Relaxed structures: R-3m CuRhO2(10-14) on Pm-3m SrTiO3(110)

3 cells of CuRhO2(10-14) on 3 of SrTiO3(110), with [20-2-1] along [1-11]; the film is strained by +3.7% and +0.8% in the plane and −2.6% along its normal. The learned potential PET-MAD placed the film on the substrate, for up to three pairs of terminations. DFT then relaxed up to 6 Å on each side of the interface, with the rest of the substrate held and the rest of the film rigid, and the same atoms of each slab alone.

The interface (30 Cu, 123 O, 30 Rh, 21 Sr and 21 Ti atoms), relaxed in r2SCAN+rVV10:
225
Lattice="3.902 5.5182 0 -7.804 5.5182 0 0 0 56" pbc="T T F"
O -5.85 4.438 7.548
O -1.948 4.438 7.548
O 1.954 4.438 7.548
O 0.002 2.602 8.454
O -3.9 8.12 8.454
O 0.002 8.12 8.454
Sr 0.002 0.075 8.63
Ti -1.95 3.034 8.577
Ti 1.952 3.034 8.577
Sr -3.901 5.593 8.63
Sr 0.001 5.593 8.63
Ti -1.95 8.552 8.577
O -5.852 6.721 9.867
O -1.95 6.721 9.867
O 1.952 6.721 9.867
O -1.952 3.964 10.127
O 1.951 3.964 10.127
O -1.952 9.482 10.127
Sr -3.901 2.793 11.4
Sr 0.001 2.793 11.4
O -3.902 5.501 11.362
O 0 5.502 11.362
Ti -5.851 5.583 11.354
Ti -1.949 5.583 11.354
Ti 1.953 5.583 11.354
Sr -3.901 8.312 11.4
O -3.902 11.02 11.362
O -1.951 1.38 12.747
O -5.853 4.139 12.747
O -1.951 4.139 12.747
O 1.951 4.139 12.747
O -5.853 6.898 12.747
O -1.951 6.898 12.747
Sr 0 0 14.127
O -3.902 2.759 14.127
Ti -1.951 2.759 14.127
O 0 2.759 14.127
Ti 1.951 2.759 14.127
Sr -3.902 5.518 14.127
Sr 0 5.518 14.127
O -3.902 8.277 14.127
Ti -1.951 8.277 14.127
O -1.951 1.38 15.506
O -5.853 4.139 15.506
O -1.951 4.139 15.506
O 1.951 4.139 15.506
O -5.853 6.898 15.506
O -1.951 6.898 15.506
O 0 0 16.886
Sr -3.902 2.759 16.886
Sr 0 2.759 16.886
Ti -5.853 5.518 16.886
O -3.902 5.518 16.886
Ti -1.951 5.518 16.886
O 0 5.518 16.886
Ti 1.951 5.518 16.886
Sr -3.902 8.277 16.886
O -1.951 1.38 18.265
O -5.853 4.139 18.265
O -1.951 4.139 18.265
O 1.951 4.139 18.265
O -5.853 6.898 18.265
O -1.951 6.898 18.265
Sr 0 0 19.645
O -3.902 2.759 19.645
Ti -1.951 2.759 19.645
O 0 2.759 19.645
Ti 1.951 2.759 19.645
Sr -3.902 5.518 19.645
Sr 0 5.518 19.645
O -3.902 8.277 19.645
Ti -1.951 8.277 19.645
O -1.939 6.847 20.957
O 1.947 6.829 20.99
O -5.886 6.865 21.006
O -1.95 4.069 21.062
O 1.948 4.082 21.058
O -1.947 9.582 21.105
Sr 0.032 2.717 22.271
O -3.914 5.535 22.306
Sr -3.914 2.777 22.363
Ti -5.791 5.538 22.434
O -0.027 5.488 22.398
Ti 1.946 5.466 22.38
Ti -1.943 5.614 22.413
O -3.889 10.98 22.404
Sr -3.873 8.313 22.456
O 1.984 6.872 23.706
O -2.002 7.005 23.678
O -5.784 6.932 23.763
O 1.901 4.226 23.869
O -2.133 4.294 23.897
O -5.796 4.271 23.994
O -0.07 2.778 24.712
Ti -1.886 2.752 24.917
Sr 3.853 5.47 24.961
O 0.076 7.86 24.98
Sr -0.004 5.392 25.096
Ti 1.865 2.701 25.22
Sr -3.615 5.952 25.18
O -4.163 8.502 25.316
Ti -1.515 8.548 25.406
O -6.401 6.6 26.461
O -4.441 4.209 26.589
O -1.708 2.171 26.673
O -2.243 7.507 26.7
O 1.122 3.591 26.814
O -1.675 4.972 26.8
Rh 0.041 2.046 27.712
Rh -2.756 3.598 27.704
Rh -5.189 5.684 27.798
Cu 2.039 4.67 27.889
Cu -0.965 6.281 27.927
Cu -3.494 8.017 28.039
O 2.939 6.016 28.685
O 0.096 7.623 28.723
O -2.437 9.652 28.693
O -1.206 3.127 28.954
O -3.734 4.862 29.001
O -6.269 6.944 29.007
Cu -5.283 8.177 29.842
Rh -2.197 1.631 29.916
Rh -4.818 3.428 29.918
Cu -0.331 4.476 29.851
Rh -7.309 5.398 29.947
Cu -2.834 6.17 29.922
O -4.454 9.422 30.844
O 0.664 5.656 30.855
O -1.962 7.472 30.879
O -0.67 1.054 31.193
O -3.291 2.837 31.163
O -5.831 4.688 31.197
Cu -2.38 4.125 32.108
Rh 2.194 5.063 32.106
Rh -0.419 6.877 32.111
Rh -3 8.736 32.118
Cu 0.196 2.303 32.168
Cu -4.93 5.928 32.162
O 1.138 3.563 33.059
O -1.463 5.403 33.059
O -4.064 7.242 33.059
O 1.113 6.281 33.358
O -1.488 8.121 33.358
O -4.089 9.96 33.358
Cu -1.883 2.044 34.306
Cu -4.484 3.883 34.306
Rh 0.065 4.804 34.308
Cu -7.085 5.723 34.306
Rh -2.536 6.643 34.308
Rh -5.137 8.483 34.308
O -0.981 3.325 35.258
O -3.583 5.165 35.258
O -6.184 7.004 35.258
O 1.595 4.204 35.557
O -1.006 6.043 35.557
O -3.608 7.883 35.557
Rh 0.547 2.726 36.508
Rh -2.054 4.566 36.508
Cu 2.501 5.485 36.505
Rh -4.655 6.405 36.508
Cu -0.1 7.324 36.505
Cu -2.701 9.164 36.505
O -0.499 1.248 37.458
O -3.101 3.087 37.458
O -5.702 4.927 37.458
O -0.524 3.966 37.756
O -3.126 5.805 37.756
O -5.727 7.644 37.756
Rh -1.572 2.488 38.707
Rh -4.173 4.328 38.707
Cu 0.382 5.247 38.705
Rh -6.775 6.167 38.707
Cu -2.22 7.086 38.705
Cu -4.821 8.925 38.705
O 1.283 6.528 39.657
O -1.318 8.367 39.657
O -3.919 10.207 39.657
O -0.042 1.888 39.955
O -2.644 3.727 39.955
O -5.245 5.567 39.955
Cu 0.864 3.169 40.904
Cu -1.738 5.008 40.904
Rh 2.812 5.929 40.906
Cu -4.339 6.848 40.904
Rh 0.21 7.768 40.906
Rh -2.391 9.608 40.906
O 1.765 4.45 41.856
O -0.836 6.29 41.856
O -3.437 8.129 41.856
O -2.162 1.65 42.155
O -4.763 3.489 42.155
O -7.364 5.329 42.155
Cu -1.256 2.931 43.103
Cu -3.857 4.77 43.103
Rh 0.692 5.691 43.105
Cu -6.458 6.61 43.103
Rh -1.909 7.53 43.105
Rh -4.51 9.37 43.105
O -0.355 4.209 44.052
O -2.957 6.048 44.052
O -5.558 7.887 44.052
O 2.227 5.1 44.328
O -0.375 6.94 44.328
O -2.976 8.779 44.328
Cu -0.746 0.903 45.225
Cu -3.347 2.742 45.225
Cu -5.949 4.582 45.225
Rh 1.186 3.631 45.331
Rh -1.415 5.471 45.331
Rh -4.016 7.31 45.331
O 0.159 2.177 46.184
O -2.442 4.016 46.184
O -5.043 5.856 46.184
O 0.162 4.941 46.481
O -2.44 6.781 46.481
O -5.041 8.62 46.481
Cu 1.177 6.379 46.886
Cu -1.425 8.218 46.886
Cu -4.026 10.058 46.886
Rh -1.385 2.751 47.462
Rh -3.987 4.59 47.462
Rh -6.588 6.429 47.462
O -0.18 1.696 48.505
O -2.781 3.535 48.505
O -5.383 5.375 48.505

The strained slab of R-3m CuRhO2(10-14) alone (30 Cu, 60 O and 30 Rh atoms), relaxed in r2SCAN+rVV10:
120
Lattice="3.902 5.5182 0 -7.804 5.5182 0 0 0 35.84" pbc="T T F"
O -0.906 3.198 7.044
O -3.507 5.038 7.044
O -6.108 6.877 7.044
Rh 0.281 2.116 8.065
Rh -2.321 3.956 8.065
Rh -4.922 5.795 8.064
Cu 1.625 4.019 8.641
Cu -0.976 5.858 8.641
Cu -3.577 7.697 8.641
O 2.651 5.47 9.039
O 0.05 7.31 9.039
O -2.552 9.149 9.039
O -1.245 2.717 9.345
O -3.847 4.556 9.345
O -6.448 6.396 9.345
Rh 1.622 6.774 10.202
Rh -0.98 8.613 10.202
Rh -3.581 10.453 10.202
Cu -0.345 3.993 10.309
Cu -2.946 5.832 10.309
Cu -5.547 7.672 10.309
O 0.583 5.308 11.211
O -2.018 7.147 11.211
O -4.619 8.986 11.211
O -0.737 0.679 11.473
O -3.338 2.519 11.473
O -5.94 4.358 11.473
Cu 0.162 1.954 12.424
Cu -2.44 3.793 12.424
Rh 2.119 4.721 12.43
Cu -5.041 5.633 12.424
Rh -0.482 6.56 12.43
Rh -3.083 8.4 12.43
O 1.063 3.232 13.375
O -1.538 5.072 13.375
O -4.14 6.911 13.375
O 1.038 5.95 13.674
O -1.563 7.789 13.674
O -4.165 9.629 13.674
Cu -1.958 1.713 14.622
Cu -4.559 3.552 14.622
Rh -0.01 4.473 14.624
Cu -7.161 5.391 14.622
Rh -2.611 6.312 14.624
Rh -5.213 8.152 14.624
O -1.057 2.994 15.575
O -3.658 4.833 15.575
O -6.259 6.673 15.575
O 1.52 3.873 15.873
O -1.082 5.712 15.873
O -3.683 7.551 15.873
Rh 0.472 2.395 16.824
Rh -2.13 4.234 16.824
Cu 2.426 5.153 16.822
Rh -4.731 6.074 16.824
Cu -0.176 6.993 16.822
Cu -2.777 8.832 16.822
O -0.575 0.917 17.774
O -3.176 2.756 17.774
O -5.777 4.595 17.774
O -0.6 3.634 18.073
O -3.201 5.474 18.073
O -5.802 7.313 18.073
Rh -1.648 2.157 19.023
Rh -4.249 3.996 19.023
Cu 0.306 4.915 19.021
Rh -6.85 5.836 19.023
Cu -2.295 6.755 19.021
Cu -4.896 8.594 19.021
O 1.208 6.197 19.973
O -1.393 8.036 19.973
O -3.995 9.876 19.973
O -0.118 1.557 20.272
O -2.719 3.396 20.272
O -5.32 5.236 20.272
Cu 0.788 2.838 21.22
Cu -1.813 4.677 21.22
Rh 2.736 5.598 21.222
Cu -4.414 6.517 21.22
Rh 0.135 7.437 21.222
Rh -2.466 9.277 21.222
O 1.69 4.119 22.172
O -0.911 5.958 22.172
O -3.513 7.798 22.172
O 1.665 6.837 22.471
O -0.936 8.676 22.471
O -3.538 10.516 22.471
Cu -1.331 2.6 23.419
Cu -3.932 4.439 23.419
Rh 0.617 5.359 23.422
Cu -6.534 6.278 23.419
Rh -1.984 7.199 23.422
Rh -4.586 9.038 23.422
O -0.431 3.877 24.368
O -3.032 5.717 24.368
O -5.633 7.556 24.368
O 2.151 4.769 24.644
O -0.45 6.608 24.644
O -3.051 8.448 24.644
Cu 3.08 6.09 25.542
Cu 0.479 7.929 25.542
Cu -2.122 9.769 25.542
Rh 1.111 3.3 25.647
Rh -1.49 5.139 25.647
Rh -4.092 6.979 25.647
O 0.084 1.846 26.5
O -2.518 3.685 26.5
O -5.119 5.524 26.5
O 0.086 4.61 26.797
O -2.515 6.449 26.797
O -5.116 8.289 26.797
Cu 1.101 6.048 27.203
Cu -1.5 7.887 27.203
Cu -4.101 9.726 27.203
Rh -1.461 2.419 27.779
Rh -4.062 4.259 27.779
Rh -6.663 6.098 27.779
O -0.255 1.365 28.822
O -2.857 3.204 28.822
O -5.458 5.044 28.822
